Relaxed structures: F-43m ZnS(110) on P-4m2 CdZnTe2(100) [zincblende (110)]

4 cells of ZnS(110) on 3 of CdZnTe2(100), with [1-10] along [011]; the film is strained by +2.9% and +1.0% in the plane and −1.2% along its normal. The learned potential PET-MAD placed the film on the substrate, for up to three pairs of terminations. DFT then relaxed up to 6 Å on each side of the interface, with the rest of the substrate held and the rest of the film rigid, and the same atoms of each slab alone.

The strained slab of F-43m ZnS(110) alone (40 S and 40 Zn atoms), relaxed in r2SCAN+rVV10:
80
Lattice="4.4305 6.3806 0 -8.861 6.3806 0 0 0 30.24" pbc="T T F"
S -3.004 4.982 6.59
S -7.435 8.171 6.589
S -0.79 8.172 6.59
S -5.22 11.362 6.589
Zn -0.524 0.78 7.13
Zn -4.954 3.971 7.129
Zn 1.692 3.97 7.13
Zn -2.739 7.161 7.131
Zn -1.935 4.205 8.485
Zn -6.365 7.395 8.485
Zn 0.281 7.395 8.485
Zn -4.15 10.586 8.485
S -1.953 1.839 8.568
S -6.383 5.031 8.567
S 0.262 5.029 8.567
S -4.168 8.22 8.569
S -3.049 5.021 10.418
S -7.48 8.21 10.419
S -0.834 8.211 10.419
S -5.264 11.401 10.419
Zn -0.823 1.007 10.456
Zn -5.254 4.197 10.455
Zn 1.393 4.197 10.456
Zn -3.038 7.388 10.456
S -1.957 1.841 12.307
Zn -1.94 4.205 12.308
S -6.387 5.031 12.307
S 0.259 5.031 12.307
Zn -6.371 7.396 12.308
Zn 0.275 7.396 12.308
S -4.172 8.221 12.307
Zn -4.155 10.586 12.308
Zn -0.833 1.015 14.184
Zn -5.263 4.205 14.184
Zn 1.383 4.205 14.184
S -3.064 5.031 14.183
Zn -3.048 7.396 14.184
S -7.495 8.221 14.183
S -0.849 8.221 14.183
S -5.279 11.412 14.183
S -1.957 1.841 16.059
Zn -1.94 4.205 16.06
S -6.387 5.031 16.059
S 0.259 5.031 16.059
Zn -6.371 7.396 16.06
Zn 0.275 7.396 16.06
S -4.172 8.221 16.059
Zn -4.155 10.586 16.06
Zn -0.833 1.015 17.936
Zn -5.263 4.205 17.936
Zn 1.383 4.205 17.936
S -3.064 5.031 17.934
Zn -3.048 7.396 17.936
S -7.495 8.221 17.934
S -0.849 8.221 17.934
S -5.279 11.412 17.934
S -1.944 1.834 19.825
Zn -1.933 4.201 19.786
S -6.374 5.024 19.825
S 0.272 5.024 19.825
Zn -6.364 7.392 19.786
Zn 0.282 7.392 19.786
S -4.159 8.215 19.825
Zn -4.149 10.582 19.786
S -3.061 5.032 21.677
S -7.491 8.223 21.677
S -0.845 8.223 21.677
S -5.276 11.413 21.677
Zn -0.828 1.017 21.756
Zn -5.258 4.207 21.756
Zn 1.388 4.207 21.756
Zn -3.043 7.398 21.756
Zn -1.633 3.972 23.111
Zn -6.064 7.162 23.111
Zn 0.582 7.162 23.111
Zn -3.849 10.352 23.111
S -1.897 1.791 23.651
S -6.328 4.982 23.651
S 0.318 4.982 23.651
S -4.113 8.172 23.651

The interface (15 Cd, 40 S, 30 Te and 55 Zn atoms), relaxed in r2SCAN+rVV10:
140
Lattice="4.4305 6.3806 0 -8.861 6.3806 0 0 0 53.76" pbc="T T F"
Te -2.219 4.465 6.795
Te 2.211 4.465 6.795
Te -2.219 10.846 6.795
Cd -4.434 5.92 7.514
Cd -0.004 5.92 7.514
Cd -4.434 12.3 7.514
Zn -2.218 3.23 9.101
Zn 2.213 3.23 9.101
Zn -2.218 9.61 9.101
Te -0.003 1.747 9.16
Te -4.434 8.128 9.16
Te -0.003 8.128 9.16
Cd 0 0 11.364
Te -2.215 4.653 11.364
Te 2.215 4.653 11.364
Cd -4.43 6.381 11.364
Cd 0 6.381 11.364
Te -2.215 11.034 11.364
Te 0 1.727 13.579
Zn -2.215 3.19 13.579
Zn 2.215 3.19 13.579
Te -4.431 8.108 13.579
Te 0 8.108 13.579
Zn -2.215 9.571 13.579
Cd 0 0 15.794
Te -2.215 4.653 15.794
Te 2.215 4.653 15.794
Cd -4.43 6.381 15.794
Cd 0 6.381 15.794
Te -2.215 11.034 15.794
Te 0 1.727 18.01
Zn -2.215 3.19 18.01
Zn 2.215 3.19 18.01
Te -4.431 8.108 18.01
Te 0 8.108 18.01
Zn -2.215 9.571 18.01
Cd 0 0 20.225
Te -2.215 4.653 20.225
Te 2.215 4.653 20.225
Cd -4.43 6.381 20.225
Cd 0 6.381 20.225
Te -2.215 11.034 20.225
Zn -2.197 3.157 22.39
Zn 2.211 3.184 22.424
Zn -2.219 9.528 22.382
Te 0.007 1.685 22.485
Te -4.441 8.078 22.458
Te 0.014 8.082 22.462
Te -2.147 4.7 24.539
Te -2.27 11.09 24.523
Te 2.225 4.644 24.657
Cd -4.415 6.324 24.686
Cd -0.039 0.077 24.833
Cd 0.045 6.452 24.792
Zn -2.235 9.149 26.215
Zn -2.174 2.856 26.353
Zn -6.619 9.058 26.384
Te -4.369 7.875 27.003
Te 0.001 8.14 27.01
Te -0.019 1.634 27.171
S -2.227 3.203 29.917
S -6.632 6.419 29.908
S 0.017 6.309 29.992
S -4.449 9.709 29.976
Zn -4.642 7.456 30.277
Zn 1.963 7.381 30.433
Zn -0.246 4.13 30.494
Zn -2.448 10.63 30.471
Zn -3.3 4.03 31.804
S -3.29 6.392 31.84
Zn -7.685 7.17 31.824
Zn -1.078 7.161 31.835
S 1.191 3.141 31.944
S 3.39 6.391 31.921
S -1.044 9.537 31.896
Zn -5.501 10.419 31.886
S -2.178 3.206 33.741
Zn 0.029 4.012 33.799
S -6.59 6.359 33.759
S 0.049 6.376 33.766
Zn -4.389 7.188 33.766
Zn 2.248 7.221 33.796
S -4.376 9.557 33.772
Zn -2.175 10.38 33.789
S 1.168 3.176 35.643
Zn -3.279 4.001 35.644
S -3.263 6.366 35.643
S 3.383 6.366 35.643
Zn -7.71 7.191 35.644
Zn -1.064 7.191 35.644
S -1.047 9.556 35.643
Zn -5.494 10.382 35.644
S -2.155 3.176 37.519
Zn 0.044 4.001 37.52
S -6.585 6.366 37.519
S 0.06 6.366 37.519
Zn -4.387 7.191 37.52
Zn 2.259 7.191 37.52
S -4.37 9.556 37.519
Zn -2.171 10.382 37.52
S 1.168 3.176 39.394
Zn -3.279 4.001 39.396
S -3.263 6.366 39.394
S 3.383 6.366 39.394
Zn -7.71 7.191 39.396
Zn -1.064 7.191 39.396
S -1.047 9.556 39.394
Zn -5.494 10.382 39.396
S -2.155 3.176 41.27
Zn 0.044 4.001 41.271
S -6.585 6.366 41.27
S 0.06 6.366 41.27
Zn -4.387 7.191 41.271
Zn 2.259 7.191 41.271
S -4.37 9.556 41.27
Zn -2.171 10.382 41.271
Zn -3.286 4.005 43.121
Zn -7.716 7.195 43.121
Zn -1.071 7.195 43.121
Zn -5.501 10.386 43.121
S 1.155 3.182 43.161
S -3.276 6.373 43.161
S 3.37 6.373 43.161
S -1.061 9.563 43.161
S -2.159 3.174 45.013
S -6.589 6.364 45.013
S 0.056 6.364 45.013
S -4.374 9.555 45.013
Zn 0.039 3.999 45.091
Zn -4.392 7.19 45.091
Zn 2.254 7.19 45.091
Zn -2.176 10.38 45.091
Zn -3.586 4.235 46.446
Zn -8.016 7.425 46.446
Zn -1.371 7.425 46.446
Zn -5.801 10.615 46.446
S 1.109 3.225 46.986
S -3.322 6.415 46.986
S 3.324 6.415 46.986
S -1.107 9.605 46.986
